Relaxed structures from a DFT study of Al on Si's site next to Ga on Si's site in Si (Fd-3m)

They can include metastable forms, forms that only their symmetry keeps from distorting, and reference structures, such as a clean host or a free molecule. Many lattices were held, and may come from another functional. Learned potentials proposed many of the starting structures, and made any amorphous part.

A supercell with the defect (1 Al, 1 Ga and 214 Si atoms, charge -1, net moment 1 μB), relaxed in HSE06:
216
Lattice="16.3327 0 0 0 0 16.3327 0 -16.3327 0" pbc="T T T"
Si 0.681 -15.652 0.68
Si 11.572 -15.653 0.675
Si 6.133 -15.65 0.685
Si 3.405 -12.927 0.683
Si 8.849 -12.93 0.678
Si 14.291 -12.934 0.675
Si 0.682 -10.206 0.683
Si 6.125 -10.207 0.682
Si 11.569 -10.21 0.678
Si 3.402 -7.483 0.686
Si 8.846 -7.486 0.682
Si 14.289 -7.495 0.684
Si 0.68 -4.764 0.682
Si 6.122 -4.763 0.686
Si 11.566 -4.766 0.681
Si 3.403 -2.042 0.683
Si 8.845 -2.042 0.683
Si 14.291 -2.042 0.679
Si 4.767 -14.289 2.04
Si 10.211 -14.291 2.036
Si 15.653 -14.29 2.039
Si 2.044 -11.561 2.039
Si 7.487 -11.569 2.04
Si 12.931 -11.572 2.036
Si 4.764 -8.844 2.044
Si 10.208 -8.848 2.04
Si 15.651 -8.849 2.039
Si 2.041 -6.12 2.047
Si 7.484 -6.125 2.044
Si 12.928 -6.128 2.039
Si 4.761 -3.402 2.047
Si 10.201 -3.405 2.037
Si 15.652 -3.402 2.042
Si 2.042 -0.679 2.043
Si 7.489 -0.681 2.039
Si 12.93 -0.68 2.039
Si 14.291 -15.653 3.403
Si 3.405 -15.649 3.401
Si 8.842 -15.65 3.394
Si 0.681 -12.919 3.392
Si 6.124 -12.927 3.403
Si 11.569 -12.931 3.399
Si 3.402 -10.203 3.407
Si 8.845 -10.207 3.403
Si 14.288 -10.204 3.394
Si 0.679 -7.491 3.398
Si 6.12 -7.482 3.407
Si 11.566 -7.486 3.403
Si 3.394 -4.755 3.415
Si 8.842 -4.763 3.406
Si 14.287 -4.766 3.399
Si 0.677 -2.039 3.406
Si 6.13 -2.039 3.397
Si 11.557 -2.042 3.391
Si 2.04 -14.276 4.748
Si 15.652 -11.556 4.75
Si 12.914 -3.402 4.746
Si 10.194 -0.68 4.749
Si 7.487 -14.289 4.761
Si 12.929 -14.289 4.761
Si 4.763 -11.565 4.764
Si 10.208 -11.569 4.76
Si 2.041 -8.841 4.768
Si 7.483 -8.844 4.763
Si 12.928 -8.848 4.76
Si 4.758 -6.119 4.769
Si 10.204 -6.124 4.763
Si 15.65 -6.133 4.754
Si 2.032 -3.392 4.781
Si 7.48 -3.402 4.767
Si 4.775 -0.679 4.753
Si 15.651 -0.679 4.768
Si 11.548 -15.653 6.105
Si 0.685 -15.628 6.107
Si 6.127 -15.649 6.122
Si 3.403 -12.928 6.124
Si 8.845 -12.927 6.122
Si 14.293 -12.911 6.106
Si 0.68 -10.207 6.125
Si 6.121 -10.203 6.125
Si 11.565 -10.207 6.123
Si 3.393 -7.473 6.134
Si 8.842 -7.483 6.125
Si 14.287 -7.488 6.123
Si 0.654 -4.765 6.123
Si 6.112 -4.755 6.133
Si 11.566 -4.765 6.123
Si 3.407 -2.015 6.121
Si 8.844 -2.042 6.125
Si 14.264 -2.047 6.105
Si 4.78 -14.276 7.487
Si 10.205 -14.288 7.481
Si 15.644 -14.269 7.458
Si 2.04 -11.57 7.487
Si 7.489 -11.561 7.483
Si 12.928 -11.566 7.481
Si 4.759 -8.841 7.486
Si 10.201 -8.849 7.483
Si 15.652 -8.845 7.486
Si 2.031 -6.106 7.496
Si 7.48 -6.12 7.486
Si 12.915 -6.14 7.487
Si 4.746 -3.392 7.495
Si 10.209 -3.401 7.487
Si 15.585 -3.424 7.462
Si 7.484 -0.679 7.486
Si 12.906 -0.672 7.456
Si 2.068 -0.617 7.46
Ga 0.783 -2.143 8.744
Si 8.848 -15.652 8.846
Si 3.421 -15.628 8.842
Si 14.263 -15.627 8.773
Si 0.681 -12.937 8.847
Si 6.136 -12.919 8.846
Si 11.561 -12.923 8.846
Si 3.402 -10.207 8.847
Si 8.845 -10.206 8.846
Si 14.291 -10.21 8.846
Si 0.677 -7.483 8.85
Si 6.129 -7.491 8.849
Si 11.557 -7.497 8.846
Si 8.845 -4.764 8.847
Si 14.266 -4.782 8.842
Si 6.122 -2.039 8.85
Si 11.574 -2.043 8.846
Si 3.405 -4.765 8.874
Si 2.07 -14.269 10.216
Si 7.488 -14.29 10.207
Si 12.93 -14.291 10.181
Si 4.777 -11.556 10.208
Si 10.204 -11.564 10.205
Si 15.655 -11.572 10.205
Si 2.042 -8.845 10.208
Si 7.489 -8.849 10.208
Si 12.93 -8.848 10.207
Si 4.774 -6.133 10.21
Si 10.195 -6.138 10.208
Si 15.652 -6.118 10.208
Si 7.485 -3.402 10.208
Si 12.908 -3.429 10.216
Si 4.759 -0.679 10.209
Si 10.211 -0.683 10.205
Al 15.611 -0.641 10.249
Si 2.066 -3.425 10.274
Si 6.124 -15.653 11.569
Si 11.586 -15.662 11.56
Si 0.755 -15.627 11.597
Si 3.421 -12.911 11.567
Si 8.853 -12.934 11.568
Si 14.301 -12.949 11.559
Si 0.681 -10.21 11.569
Si 6.133 -10.204 11.572
Si 11.573 -10.214 11.568
Si 3.405 -7.489 11.573
Si 8.844 -7.495 11.571
Si 14.292 -7.485 11.568
Si 0.685 -4.782 11.594
Si 6.128 -4.766 11.573
Si 11.55 -4.782 11.567
Si 14.261 -2.112 11.599
Si 3.423 -2.047 11.596
Si 8.848 -2.042 11.569
Si 4.766 -14.289 12.931
Si 10.22 -14.3 12.921
Si 15.679 -14.292 12.93
Si 2.046 -11.566 12.932
Si 7.492 -11.572 12.929
Si 12.94 -11.581 12.92
Si 10.212 -8.852 12.929
Si 4.767 -8.848 12.932
Si 15.653 -8.848 12.93
Si 2.041 -6.14 12.945
Si 7.488 -6.128 12.932
Si 12.929 -6.126 12.931
Si 4.782 -3.402 12.946
Si 10.206 -3.406 12.932
Si 7.488 -0.68 12.93
Si 12.928 -0.706 12.932
Si 15.644 -3.429 12.952
Si 2.071 -0.672 12.954
Si 3.422 -15.653 14.312
Si 8.853 -15.653 14.288
Si 14.3 -15.662 14.274
Si 0.681 -12.923 14.299
Si 6.129 -12.931 14.291
Si 11.575 -12.936 14.285
Si 3.405 -10.207 14.294
Si 8.849 -10.21 14.291
Si 14.292 -10.214 14.287
Si 0.681 -7.497 14.303
Si 6.125 -7.486 14.294
Si 11.57 -7.489 14.29
Si 3.404 -4.765 14.294
Si 8.846 -4.766 14.294
Si 14.293 -4.782 14.31
Si 0.682 -2.043 14.286
Si 6.137 -2.042 14.303
Si 11.56 -2.041 14.3
Si 7.491 -14.291 15.649
Si 12.939 -14.3 15.64
Si 10.212 -11.573 15.647
Si 12.931 -8.852 15.648
Si 15.655 -0.683 15.649
Si 2.046 -14.288 15.655
Si 4.767 -11.569 15.652
Si 15.655 -11.564 15.656
Si 2.045 -8.849 15.659
Si 7.488 -8.848 15.652
Si 4.764 -6.124 15.656
Si 10.209 -6.127 15.651
Si 15.652 -6.138 15.665
Si 2.041 -3.401 15.651
Si 7.49 -3.405 15.66
Si 12.928 -3.406 15.653
Si 4.778 -0.68 15.666
Si 10.203 -0.684 15.657
